Relaxed structures from a DFT study of the reaction O-H* + SiMe3(NMe2) → O-SiMe3* + HNMe2 (first ligand exchange) on hydroxylated bixbyite In2O3(111), with 3.4 bridging OH per nm²

They can include metastable forms and reference structures, such as a clean host or a free molecule. Learned potentials proposed many of the starting structures, and made any amorphous part.

A slab (C5H27In48NO78Si), relaxed in r2SCAN+rVV10 with the first 49 atoms held:
160
Lattice="14.3236 0 0 -7.1618 12.4046 0 0 0 27.5" pbc="T T F"
H 4.276 0.312 6.001
H 11.913 3.546 6
H 5.291 8.563 6
H 0.086 6.326 6.257
H -1.729 9.163 6.256
H 1.632 9.319 6.257
O 4.125 0.157 6.938
O 12.12 3.493 6.937
O 5.232 8.755 6.94
O -0.043 6.332 7.211
O 1.694 9.202 7.21
O -1.659 9.272 7.21
O 3.449 5.996 7.621
O -3.697 6.417 7.621
O 0.241 12.394 7.621
O 8.838 3.029 7.812
O 5.363 3.233 7.812
O 7.277 6.14 7.812
O 10.528 0.131 7.859
O 2.008 3.218 7.858
O 8.942 9.053 7.859
In -1.904 5.331 8.169
In 3.492 8.091 8.17
In -1.595 11.385 8.169
In 3.666 1.933 8.328
In 7.031 1.986 8.265
In 10.812 2.209 8.328
In 9.084 5.096 8.264
In 5.364 5.319 8.264
In 7 8.26 8.328
In -0.003 8.269 8.389
In 1.7 5.216 8.525
In -3.497 8.32 8.525
In 1.79 11.269 8.525
In 0.347 2.245 8.673
In -5.394 10.978 8.673
In 5.04 11.583 8.672
O 1.87 0.644 8.817
O 12.826 1.298 8.816
O 6.782 10.46 8.818
O -0.257 4.351 9.133
O 3.517 10.007 9.134
O -3.268 10.448 9.133
O 5.279 0.783 9.196
O 11.002 4.181 9.196
O 5.197 7.437 9.195
O -1.653 7.294 9.305
O 1.667 7.327 9.305
O -0.021 10.185 9.306
O 7.313 2.245 10.329
O 5.447 4.945 10.328
O 8.719 5.212 10.329
O 10.553 1.843 10.527
O 3.481 2.342 10.525
O 7.446 8.216 10.523
O 1.94 4.882 10.691
O -3.906 8.277 10.688
O 1.959 11.647 10.69
O 0.289 2.022 10.845
O -5.558 11.137 10.848
O 5.26 11.647 10.847
In 2.055 0.873 11.165
In 5.413 1.279 11.208
In 12.538 1.343 11.174
In 10.504 4.05 11.207
In 5.56 7.071 11.205
In 6.885 10.184 11.167
In -0.001 4.137 11.314
In -3.577 10.328 11.311
In 3.573 10.336 11.313
In 7.16 4.135 11.365
In 8.76 1.2 11.462
In 3.817 4.216 11.462
In 1.783 6.926 11.455
In 8.9 6.989 11.462
In -2.059 7.391 11.455
In 0.27 10.489 11.453
O -0.295 6.251 11.778
O 1.89 9.025 11.775
O -1.595 9.524 11.769
O 5.189 9.035 11.947
O -1.934 3.384 11.952
O -3.267 12.379 11.951
O 6.874 0.046 12.135
O 10.84 5.933 12.135
O 3.76 6.423 12.132
O 5.6 3.04 12.375
O 8.887 3.332 12.377
O 6.99 6.032 12.376
O 12.658 0.936 13.32
O 1.648 0.999 13.3
O 7.176 10.478 13.303
O 9.132 0.849 13.464
O 0.267 3.949 13.492
O 3.33 4.071 13.466
O 9.013 7.494 13.462
O -3.857 10.172 13.481
O 3.602 10.663 13.488
O 1.488 6.98 13.811
O -1.868 7.626 13.82
O 0.374 10.211 13.81
In -1.753 9.692 13.947
In -0.351 6.031 13.958
In 2.112 9.087 13.953
In -1.689 3.05 14.114
In 5.364 9.415 14.109
In -3.695 12.326 14.108
In -7.146 12.396 14.22
In 7.33 0.009 14.327
In 3.5 6.053 14.326
In 10.647 6.352 14.327
In 8.965 2.956 14.449
In 5.238 3.166 14.445
In 7.281 6.295 14.447
In 10.839 0.175 14.461
In 1.895 2.928 14.459
In 8.757 9.312 14.466
O -2.01 5.053 14.775
O 3.788 8.141 14.776
O -1.787 11.616 14.785
O 7.055 2.123 14.899
O 8.955 5.053 14.897
O 5.47 5.236 14.895
O 3.685 1.83 15.039
O 10.892 2.266 15.043
O 6.915 8.307 15.058
O 0.034 1.943 15.408
O -5.481 11.415 15.352
O 5.458 11.442 15.397
O 2.185 4.773 15.704
O -4.148 8.094 15.742
O 1.93 11.907 15.706
H -5.304 11.559 16.333
H -0.099 1.947 16.362
H 5.512 11.312 16.35
H 2.371 4.739 16.647
H -4.485 7.818 16.6
H 1.87 12.138 16.638
H -2.845 11.362 17.05
H 3.344 1.135 17.246
H 7.642 9.289 17.366
H 13.889 0.058 17.582
H -3.719 9.93 17.587
C -3.484 10.963 17.845
N -4.714 11.76 17.94
C 2.773 0.776 18.109
H 1.859 1.37 18.178
C 7.932 9.383 18.418
H 8.778 8.714 18.6
C 6.83 12.238 18.648
H -2.908 10.978 18.781
Si -6.012 11.129 18.944
H 3.364 0.955 19.019
H 7.097 8.999 19.011
H 5.909 11.749 18.978
H -0.264 0.783 19.182
C -5.553 11.165 20.756
H -4.705 10.509 20.966
H -5.283 12.173 21.08
H 7.936 10.832 21.378

A slab (C5H27In48NO78Si), relaxed in r2SCAN+rVV10 with the first 49 atoms held:
160
Lattice="14.3236 0 0 -7.1618 12.4046 0 0 0 27.5" pbc="T T F"
H 4.276 0.312 6.001
H 11.913 3.546 6
H 5.291 8.563 6
H 0.086 6.326 6.257
H -1.729 9.163 6.256
H 1.632 9.319 6.257
O 4.125 0.157 6.938
O 12.12 3.493 6.937
O 5.232 8.755 6.94
O -0.043 6.332 7.211
O 1.694 9.202 7.21
O -1.659 9.272 7.21
O 3.449 5.996 7.621
O -3.697 6.417 7.621
O 0.241 12.394 7.621
O 8.838 3.029 7.812
O 5.363 3.233 7.812
O 7.277 6.14 7.812
O 10.528 0.131 7.859
O 2.008 3.218 7.858
O 8.942 9.053 7.859
In -1.904 5.331 8.169
In 3.492 8.091 8.17
In -1.595 11.385 8.169
In 3.666 1.933 8.328
In 7.031 1.986 8.265
In 10.812 2.209 8.328
In 9.084 5.096 8.264
In 5.364 5.319 8.264
In 7 8.26 8.328
In -0.003 8.269 8.389
In 1.7 5.216 8.525
In -3.497 8.32 8.525
In 1.79 11.269 8.525
In 0.347 2.245 8.673
In -5.394 10.978 8.673
In 5.04 11.583 8.672
O 1.87 0.644 8.817
O 12.826 1.298 8.816
O 6.782 10.46 8.818
O -0.257 4.351 9.133
O 3.517 10.007 9.134
O -3.268 10.448 9.133
O 5.279 0.783 9.196
O 11.002 4.181 9.196
O 5.197 7.437 9.195
O -1.653 7.294 9.305
O 1.667 7.327 9.305
O -0.021 10.185 9.306
O 7.314 2.245 10.329
O 5.449 4.945 10.328
O 8.718 5.212 10.328
O 10.551 1.844 10.523
O 3.479 2.34 10.526
O 7.446 8.215 10.525
O 1.94 4.88 10.689
O -3.907 8.28 10.691
O 1.957 11.645 10.688
O 0.291 2.021 10.847
O -5.558 11.139 10.846
O 5.26 11.646 10.848
In 2.054 0.871 11.173
In 5.416 1.28 11.207
In 12.535 1.346 11.167
In 10.503 4.051 11.205
In 5.56 7.075 11.208
In 6.886 10.185 11.166
In -0.001 4.137 11.313
In -3.58 10.333 11.314
In 3.57 10.336 11.313
In 7.16 4.134 11.366
In 8.762 1.199 11.462
In 3.819 4.214 11.459
In 1.783 6.922 11.451
In 8.901 6.988 11.462
In -2.058 7.393 11.456
In 0.267 10.488 11.455
O -0.294 6.251 11.776
O 1.883 9.02 11.769
O -1.602 9.53 11.777
O -1.935 3.391 11.947
O 5.19 9.042 11.952
O -3.266 12.384 11.951
O 6.878 0.047 12.135
O 10.841 5.933 12.133
O 3.761 6.422 12.129
O 5.602 3.038 12.377
O 8.888 3.332 12.376
O 6.99 6.032 12.376
O 12.646 0.949 13.304
O 1.641 0.974 13.318
O 7.198 10.476 13.301
O 9.144 0.849 13.461
O 0.267 3.946 13.491
O 3.328 4.066 13.46
O 9.018 7.482 13.465
O -3.876 10.194 13.491
O 3.575 10.656 13.487
O 1.491 6.97 13.811
O -1.864 7.623 13.812
O 0.375 10.205 13.819
In 2.107 9.072 13.945
In -0.351 6.028 13.954
In -1.763 9.69 13.957
In -1.695 3.049 14.109
In 5.362 9.44 14.114
In -3.677 12.339 14.113
In 7.144 12.393 14.218
In 7.337 0.005 14.326
In 3.502 6.044 14.321
In 10.65 6.345 14.328
In 8.971 2.949 14.447
In 5.238 3.159 14.449
In 7.282 6.285 14.447
In 10.843 0.164 14.472
In 1.892 2.926 14.459
In 8.751 9.297 14.458
O -2.009 5.051 14.776
O 3.796 8.132 14.763
O -1.782 11.616 14.773
O 7.059 2.12 14.897
O 8.959 5.047 14.895
O 5.47 5.23 14.899
O 3.677 1.835 15.043
O 6.908 8.3 15.046
O 10.895 2.261 15.06
O 0.021 1.942 15.406
O -5.493 11.405 15.397
O 5.456 11.437 15.358
O 2.183 4.772 15.704
O -4.123 8.122 15.706
O 1.911 11.954 15.744
H -0.122 1.967 16.358
H 5.493 11.305 16.352
H -5.441 11.523 16.351
H 2.41 4.71 16.636
H -4.27 7.962 16.643
H 1.823 12.381 16.602
H 3.558 8.928 16.864
H 6.508 8.45 17.324
H 12.079 0.874 17.624
H 0.077 0.08 17.737
H 2.668 10.178 17.742
C 3.351 9.334 17.86
H 7.566 10.786 18.13
N 5.532 11.307 18.083
H 3.63 12.201 18.163
C 11.837 0.064 18.324
C 6.233 8.469 18.385
H 2.823 8.56 18.425
C 6.924 11.637 18.361
H 5.821 7.484 18.623
Si 4.939 9.76 18.729
H 7.135 8.594 18.988
H 11.941 0.454 19.345
H 7.094 11.926 19.408
C 4.656 9.944 20.571
H 3.86 10.659 20.791
H 4.364 8.986 21.01
H 5.559 10.278 21.09

A slab (C5H27In48NO78Si), relaxed in r2SCAN+rVV10 with the first 49 atoms held:
160
Lattice="14.3236 0 0 -7.1618 12.4046 0 0 0 27.5" pbc="T T F"
H 4.276 0.312 6.001
H 11.913 3.546 6
H 5.291 8.563 6
H 0.086 6.326 6.257
H -1.729 9.163 6.256
H 1.632 9.319 6.257
O 4.125 0.157 6.938
O 12.12 3.493 6.937
O 5.232 8.755 6.94
O -0.043 6.332 7.211
O 1.694 9.202 7.21
O -1.659 9.272 7.21
O 3.449 5.996 7.621
O -3.697 6.417 7.621
O 0.241 12.394 7.621
O 8.838 3.029 7.812
O 5.363 3.233 7.812
O 7.277 6.14 7.812
O 10.528 0.131 7.859
O 2.008 3.218 7.858
O 8.942 9.053 7.859
In -1.904 5.331 8.169
In 3.492 8.091 8.17
In -1.595 11.385 8.169
In 3.666 1.933 8.328
In 7.031 1.986 8.265
In 10.812 2.209 8.328
In 9.084 5.096 8.264
In 5.364 5.319 8.264
In 7 8.26 8.328
In -0.003 8.269 8.389
In 1.7 5.216 8.525
In -3.497 8.32 8.525
In 1.79 11.269 8.525
In 0.347 2.245 8.673
In -5.394 10.978 8.673
In 5.04 11.583 8.672
O 1.87 0.644 8.817
O 12.826 1.298 8.816
O 6.782 10.46 8.818
O -0.257 4.351 9.133
O 3.517 10.007 9.134
O -3.268 10.448 9.133
O 5.279 0.783 9.196
O 11.002 4.181 9.196
O 5.197 7.437 9.195
O -1.653 7.294 9.305
O 1.667 7.327 9.305
O -0.021 10.185 9.306
O 7.313 2.244 10.329
O 5.447 4.946 10.328
O 8.717 5.21 10.328
O 10.551 1.844 10.524
O 3.478 2.342 10.527
O 7.446 8.215 10.525
O 1.941 4.882 10.69
O -3.908 8.279 10.689
O 1.957 11.645 10.689
O 0.291 2.022 10.847
O -5.558 11.139 10.845
O 5.26 11.647 10.847
In 2.054 0.871 11.172
In 5.415 1.282 11.206
In 12.536 1.347 11.168
In 10.502 4.049 11.206
In 5.56 7.074 11.208
In 6.886 10.185 11.166
In -0.001 4.138 11.313
In -3.579 10.333 11.311
In 3.571 10.335 11.311
In 7.159 4.133 11.366
In 8.762 1.198 11.464
In 3.817 4.216 11.462
In 1.784 6.925 11.454
In 8.901 6.986 11.459
In -2.059 7.392 11.455
In 0.266 10.487 11.455
O -0.293 6.251 11.776
O 1.888 9.022 11.771
O -1.605 9.528 11.773
O -1.935 3.39 11.948
O -3.265 12.384 11.949
O 5.191 9.041 11.951
O 6.877 0.048 12.133
O 10.84 5.931 12.133
O 3.762 6.426 12.135
O 5.599 3.04 12.377
O 8.888 3.33 12.378
O 6.99 6.03 12.375
O 1.644 0.97 13.317
O 12.647 0.95 13.307
O 7.193 10.479 13.301
O 9.141 0.848 13.467
O 0.266 3.945 13.49
O 3.327 4.071 13.464
O 9.018 7.48 13.462
O -3.877 10.197 13.484
O 3.587 10.66 13.481
O 1.49 6.977 13.811
O -1.866 7.62 13.81
O 0.366 10.202 13.803
In 2.106 9.085 13.95
In -0.349 6.028 13.955
In -1.768 9.687 13.953
In -1.696 3.049 14.111
In 5.359 9.439 14.114
In -3.677 12.34 14.112
In 7.145 12.394 14.222
In 7.329 0.004 14.322
In 3.498 6.053 14.327
In 10.65 6.345 14.328
In 8.968 2.946 14.45
In 5.235 3.164 14.449
In 7.281 6.285 14.445
In 8.751 9.298 14.447
In 10.845 0.164 14.469
In 1.893 2.926 14.459
O -2.008 5.05 14.777
O 3.786 8.147 14.785
O -1.786 11.611 14.776
O 7.054 2.12 14.894
O 8.957 5.046 14.895
O 5.467 5.236 14.901
O 3.677 1.836 15.042
O 6.904 8.299 15.038
O 10.894 2.257 15.062
O 0.035 1.941 15.403
O -5.498 11.397 15.399
O 5.459 11.445 15.373
O 2.18 4.778 15.703
O -4.121 8.129 15.696
O 1.904 11.893 15.699
H -0.082 1.936 16.358
H 5.514 11.325 16.365
H -5.442 11.472 16.357
H 2.386 4.731 16.641
H -4.27 7.997 16.637
H 1.823 12.146 16.623
H 4.56 8.481 17.073
H 7.599 9.176 17.084
H 10.983 0.17 17.765
H 13.173 0.897 17.914
H 3.396 10.865 17.942
N 5.447 11.296 18.135
C 4.7 8.448 18.158
C 7.634 9.325 18.167
C 4.04 11.657 18.324
H -6.975 12.195 18.295
H 5.071 7.448 18.398
H 8.378 10.082 18.426
C 13.462 0.017 18.502
H 7.967 8.381 18.61
H 3.721 8.552 18.632
Si 5.915 9.709 18.777
H 3.79 11.846 19.378
H 13.375 0.294 19.562
C 5.897 9.767 20.649
H 4.906 10.015 21.036
H 6.604 10.5 21.045
H 6.172 8.794 21.063

A slab (C3H20In48O78Si), relaxed in r2SCAN+rVV10 with the first 49 atoms held:
150
Lattice="14.3236 0 0 -7.1618 12.4046 0 0 0 27.5" pbc="T T F"
H 4.276 0.312 6.001
H 11.913 3.546 6
H 5.291 8.563 6
H 0.086 6.326 6.257
H -1.729 9.163 6.256
H 1.632 9.319 6.257
O 4.125 0.157 6.938
O 12.12 3.493 6.937
O 5.232 8.755 6.94
O -0.043 6.332 7.211
O 1.694 9.202 7.21
O -1.659 9.272 7.21
O 3.449 5.996 7.621
O -3.697 6.417 7.621
O 0.241 12.394 7.621
O 8.838 3.029 7.812
O 5.363 3.233 7.812
O 7.277 6.14 7.812
O 10.528 0.131 7.859
O 2.008 3.218 7.858
O 8.942 9.053 7.859
In -1.904 5.331 8.169
In 3.492 8.091 8.17
In -1.595 11.385 8.169
In 3.666 1.933 8.328
In 7.031 1.986 8.265
In 10.812 2.209 8.328
In 9.084 5.096 8.264
In 5.364 5.319 8.264
In 7 8.26 8.328
In -0.003 8.269 8.389
In 1.7 5.216 8.525
In -3.497 8.32 8.525
In 1.79 11.269 8.525
In 0.347 2.245 8.673
In -5.394 10.978 8.673
In 5.04 11.583 8.672
O 1.87 0.644 8.817
O 12.826 1.298 8.816
O 6.782 10.46 8.818
O -0.257 4.351 9.133
O 3.517 10.007 9.134
O -3.268 10.448 9.133
O 5.279 0.783 9.196
O 11.002 4.181 9.196
O 5.197 7.437 9.195
O -1.653 7.294 9.305
O 1.667 7.327 9.305
O -0.021 10.185 9.306
O 7.311 2.248 10.328
O 5.447 4.946 10.329
O 8.718 5.212 10.328
O 10.551 1.843 10.523
O 3.479 2.343 10.525
O 7.448 8.216 10.525
O 1.941 4.882 10.69
O -3.906 8.28 10.691
O 1.958 11.645 10.69
O 0.291 2.021 10.847
O -5.559 11.139 10.848
O 5.261 11.646 10.847
In 2.056 0.872 11.169
In 5.412 1.284 11.205
In 12.536 1.345 11.166
In 10.501 4.05 11.206
In 5.562 7.071 11.206
In 6.886 10.184 11.169
In 0 4.138 11.313
In -3.58 10.332 11.315
In 3.573 10.335 11.311
In 7.16 4.136 11.368
In 8.76 1.201 11.456
In 3.817 4.218 11.463
In 1.784 6.925 11.455
In 8.902 6.988 11.463
In -2.058 7.392 11.457
In 0.265 10.486 11.452
O -0.294 6.25 11.775
O 1.887 9.025 11.772
O -1.605 9.53 11.779
O -1.934 3.386 11.947
O 5.192 9.037 11.948
O -3.265 12.384 11.948
O 6.874 0.046 12.125
O 10.842 5.931 12.133
O 3.762 6.426 12.135
O 5.597 3.042 12.376
O 8.887 3.331 12.377
O 6.993 6.034 12.377
O 12.647 0.939 13.308
O 1.649 0.978 13.313
O 7.182 10.483 13.311
O 9.13 0.851 13.458
O 0.265 3.943 13.49
O 3.324 4.072 13.465
O 9.023 7.485 13.465
O -3.88 10.199 13.493
O 3.604 10.659 13.484
O 1.489 6.979 13.806
O -1.863 7.621 13.808
O 0.367 10.206 13.812
In 2.106 9.086 13.948
In -0.348 6.029 13.956
In -1.769 9.685 13.961
In -1.695 3.051 14.109
In 5.359 9.413 14.111
In -3.674 12.342 14.111
In 7.158 12.402 14.212
In 7.33 0.006 14.306
In 3.498 6.053 14.33
In 10.651 6.345 14.329
In 5.233 3.165 14.449
In 10.834 0.173 14.45
In 1.893 2.93 14.464
In 8.962 2.95 14.453
In 7.282 6.286 14.451
In 8.749 9.296 14.465
O -2.007 5.052 14.775
O 3.779 8.146 14.785
O -1.782 11.614 14.777
O 7.049 2.116 14.888
O 8.957 5.047 14.892
O 5.467 5.235 14.891
O 3.676 1.836 15.042
O 10.891 2.262 15.039
O 6.908 8.298 15.038
O 0.026 1.937 15.402
O -5.501 11.405 15.404
O 5.456 11.457 15.391
O 2.175 4.78 15.699
O -4.112 8.127 15.697
O 1.933 11.938 15.713
H 5.476 11.327 16.346
H -0.116 1.943 16.355
H -5.432 11.518 16.358
H 2.36 4.744 16.642
H -4.227 7.988 16.642
H -0.556 10.885 17.138
H 0.611 9.559 17.234
Si 1.75 11.765 17.333
H 3.685 10.207 17.526
C 0.361 10.547 17.632
H 7.602 1.43 17.651
H 9.32 1.722 17.917
H 4.137 11.867 17.998
C 8.508 1.012 18.101
C 3.352 11.105 18.056
H 0.141 10.428 18.696
H 3.243 10.844 19.112
H 8.354 0.95 19.181

A slab (C3H20In48O78Si), relaxed in r2SCAN+rVV10 with the first 49 atoms held:
150
Lattice="14.3236 0 0 -7.1618 12.4046 0 0 0 27.5" pbc="T T F"
H 4.276 0.312 6.001
H 11.913 3.546 6
H 5.291 8.563 6
H 0.086 6.326 6.257
H -1.729 9.163 6.256
H 1.632 9.319 6.257
O 4.125 0.157 6.938
O 12.12 3.493 6.937
O 5.232 8.755 6.94
O -0.043 6.332 7.211
O 1.694 9.202 7.21
O -1.659 9.272 7.21
O 3.449 5.996 7.621
O -3.697 6.417 7.621
O 0.241 12.394 7.621
O 8.838 3.029 7.812
O 5.363 3.233 7.812
O 7.277 6.14 7.812
O 10.528 0.131 7.859
O 2.008 3.218 7.858
O 8.942 9.053 7.859
In -1.904 5.331 8.169
In 3.492 8.091 8.17
In -1.595 11.385 8.169
In 3.666 1.933 8.328
In 7.031 1.986 8.265
In 10.812 2.209 8.328
In 9.084 5.096 8.264
In 5.364 5.319 8.264
In 7 8.26 8.328
In -0.003 8.269 8.389
In 1.7 5.216 8.525
In -3.497 8.32 8.525
In 1.79 11.269 8.525
In 0.347 2.245 8.673
In -5.394 10.978 8.673
In 5.04 11.583 8.672
O 1.87 0.644 8.817
O 12.826 1.298 8.816
O 6.782 10.46 8.818
O -0.257 4.351 9.133
O 3.517 10.007 9.134
O -3.268 10.448 9.133
O 5.279 0.783 9.196
O 11.002 4.181 9.196
O 5.197 7.437 9.195
O -1.653 7.294 9.305
O 1.667 7.327 9.305
O -0.021 10.185 9.306
O 7.313 2.248 10.328
O 5.448 4.945 10.328
O 8.719 5.212 10.328
O 10.551 1.843 10.524
O 3.479 2.343 10.525
O 7.448 8.217 10.525
O 1.941 4.881 10.689
O -3.907 8.28 10.69
O 1.959 11.645 10.692
O 0.291 2.021 10.847
O -5.56 11.139 10.849
O 5.261 11.646 10.847
In 2.056 0.872 11.17
In 5.413 1.285 11.204
In 12.536 1.346 11.165
In 10.502 4.051 11.206
In 5.563 7.07 11.205
In 6.886 10.184 11.169
In 0 4.138 11.313
In -3.582 10.333 11.313
In 3.574 10.334 11.313
In 7.16 4.135 11.368
In 8.76 1.201 11.46
In 3.818 4.217 11.463
In 1.785 6.924 11.454
In 8.902 6.988 11.463
In -2.058 7.392 11.456
In 0.266 10.487 11.454
O -0.294 6.25 11.775
O 1.891 9.023 11.771
O -1.607 9.53 11.774
O -1.934 3.387 11.945
O 5.192 9.035 11.947
O -3.264 12.384 11.95
O 6.874 0.05 12.126
O 10.841 5.932 12.133
O 3.764 6.423 12.133
O 5.598 3.042 12.375
O 8.888 3.33 12.377
O 6.994 6.033 12.377
O 12.647 0.941 13.305
O 1.649 0.977 13.313
O 7.178 10.482 13.313
O 9.131 0.85 13.464
O 0.266 3.943 13.49
O 3.325 4.07 13.464
O 9.023 7.486 13.465
O -3.881 10.201 13.492
O 3.608 10.656 13.49
O 1.491 6.976 13.802
O -1.861 7.622 13.808
O 0.366 10.208 13.795
In 2.102 9.081 13.95
In -0.346 6.029 13.957
In -1.77 9.687 13.954
In -1.695 3.052 14.108
In 5.36 9.408 14.11
In -3.674 12.341 14.113
In 14.318 -0.001 14.209
In 7.326 0.011 14.308
In 3.499 6.051 14.327
In 10.653 6.346 14.328
In 5.234 3.164 14.449
In 10.834 0.172 14.455
In 1.893 2.929 14.464
In 8.964 2.952 14.452
In 7.283 6.285 14.45
In 8.749 9.296 14.466
O -2.007 5.053 14.774
O 3.782 8.141 14.781
O -1.78 11.61 14.783
O 7.051 2.118 14.885
O 8.959 5.048 14.892
O 5.469 5.234 14.891
O 3.678 1.835 15.041
O 10.892 2.261 15.039
O 6.911 8.298 15.042
O 0.028 1.939 15.402
O -5.504 11.406 15.403
O 5.456 11.474 15.4
O 2.175 4.78 15.696
O -4.109 8.129 15.699
O 1.921 11.924 15.713
H -0.113 1.946 16.354
H 5.494 11.394 16.359
H -5.442 11.518 16.357
H 0.373 9.338 16.511
H 2.354 4.748 16.64
H -4.233 7.984 16.641
H 2.093 8.897 16.699
C 1.271 9.491 17.119
Si 1.718 11.314 17.218
H -0.592 12.137 17.493
H 4.05 10.716 17.809
H 10.921 0.052 18.062
H 7.725 0.901 18.126
H 1.064 9.072 18.108
C 0.337 12.239 18.064
C 3.329 11.457 18.169
H 0.149 11.868 19.074
H 3.189 11.27 19.237

A slab (C3H20In48O78Si), relaxed in r2SCAN+rVV10 with the first 49 atoms held:
150
Lattice="14.3236 0 0 -7.1618 12.4046 0 0 0 27.5" pbc="T T F"
H 4.276 0.312 6.001
H 11.913 3.546 6
H 5.291 8.563 6
H 0.086 6.326 6.257
H -1.729 9.163 6.256
H 1.632 9.319 6.257
O 4.125 0.157 6.938
O 12.12 3.493 6.937
O 5.232 8.755 6.94
O -0.043 6.332 7.211
O 1.694 9.202 7.21
O -1.659 9.272 7.21
O 3.449 5.996 7.621
O -3.697 6.417 7.621
O 0.241 12.394 7.621
O 8.838 3.029 7.812
O 5.363 3.233 7.812
O 7.277 6.14 7.812
O 10.528 0.131 7.859
O 2.008 3.218 7.858
O 8.942 9.053 7.859
In -1.904 5.331 8.169
In 3.492 8.091 8.17
In -1.595 11.385 8.169
In 3.666 1.933 8.328
In 7.031 1.986 8.265
In 10.812 2.209 8.328
In 9.084 5.096 8.264
In 5.364 5.319 8.264
In 7 8.26 8.328
In -0.003 8.269 8.389
In 1.7 5.216 8.525
In -3.497 8.32 8.525
In 1.79 11.269 8.525
In 0.347 2.245 8.673
In -5.394 10.978 8.673
In 5.04 11.583 8.672
O 1.87 0.644 8.817
O 12.826 1.298 8.816
O 6.782 10.46 8.818
O -0.257 4.351 9.133
O 3.517 10.007 9.134
O -3.268 10.448 9.133
O 5.279 0.783 9.196
O 11.002 4.181 9.196
O 5.197 7.437 9.195
O -1.653 7.294 9.305
O 1.667 7.327 9.305
O -0.021 10.185 9.306
O 7.313 2.248 10.328
O 5.449 4.945 10.328
O 8.719 5.212 10.328
O 10.551 1.843 10.524
O 3.479 2.343 10.525
O 7.448 8.217 10.525
O 1.941 4.881 10.689
O -3.907 8.28 10.69
O 1.959 11.645 10.691
O 0.291 2.021 10.847
O -5.56 11.139 10.849
O 5.261 11.646 10.847
In 2.056 0.873 11.169
In 5.413 1.285 11.205
In 12.536 1.346 11.165
In 10.502 4.051 11.206
In 5.562 7.07 11.205
In 6.886 10.184 11.169
In 0 4.138 11.313
In -3.582 10.332 11.313
In 3.574 10.335 11.313
In 7.16 4.135 11.368
In 8.76 1.201 11.46
In 3.818 4.217 11.462
In 1.785 6.924 11.454
In 8.902 6.988 11.463
In -2.058 7.392 11.455
In 0.266 10.487 11.454
O -0.294 6.25 11.775
O 1.891 9.023 11.771
O -1.606 9.53 11.774
O -1.934 3.387 11.945
O 5.192 9.036 11.947
O -3.264 12.384 11.95
O 6.874 0.05 12.126
O 10.841 5.932 12.133
O 3.763 6.423 12.132
O 5.597 3.042 12.375
O 8.888 3.33 12.377
O 6.994 6.033 12.377
O 12.646 0.941 13.305
O 1.649 0.978 13.313
O 7.179 10.482 13.314
O 9.13 0.85 13.463
O 0.266 3.944 13.49
O 3.325 4.07 13.464
O 9.022 7.487 13.465
O -3.881 10.199 13.493
O 3.607 10.657 13.492
O 1.491 6.976 13.802
O -1.862 7.622 13.809
O 0.367 10.207 13.797
In 2.103 9.08 13.95
In -0.347 6.029 13.957
In -1.769 9.687 13.953
In -1.695 3.052 14.108
In 5.362 9.409 14.11
In -3.674 12.341 14.112
In 14.318 0 14.208
In 7.326 0.012 14.308
In 3.499 6.05 14.327
In 10.652 6.347 14.328
In 5.234 3.164 14.449
In 10.833 0.173 14.455
In 1.893 2.93 14.465
In 8.963 2.953 14.453
In 7.282 6.287 14.45
In 8.75 9.296 14.467
O -2.007 5.053 14.774
O 3.785 8.139 14.777
O -1.78 11.611 14.782
O 7.051 2.12 14.884
O 8.959 5.049 14.892
O 5.469 5.234 14.891
O 3.677 1.835 15.04
O 10.892 2.262 15.038
O 6.911 8.299 15.046
O 0.027 1.939 15.402
O -5.502 11.406 15.403
O 5.457 11.473 15.399
O 2.176 4.781 15.698
O -4.109 8.129 15.701
O 1.921 11.929 15.715
H -0.117 1.943 16.355
H 5.5 11.394 16.358
H -5.433 11.521 16.356
H 0.432 9.306 16.513
H 2.362 4.747 16.641
H -4.25 7.972 16.639
H 2.164 8.908 16.698
C 1.328 9.481 17.12
Si 1.724 11.316 17.22
H -0.611 12.075 17.479
H 4.065 10.78 17.837
H 10.893 0.112 18.063
H 7.667 0.869 18.125
H 1.131 9.053 18.108
C 0.311 12.201 18.056
C 3.323 11.508 18.182
H 0.126 11.821 19.064
H 3.18 11.332 19.251
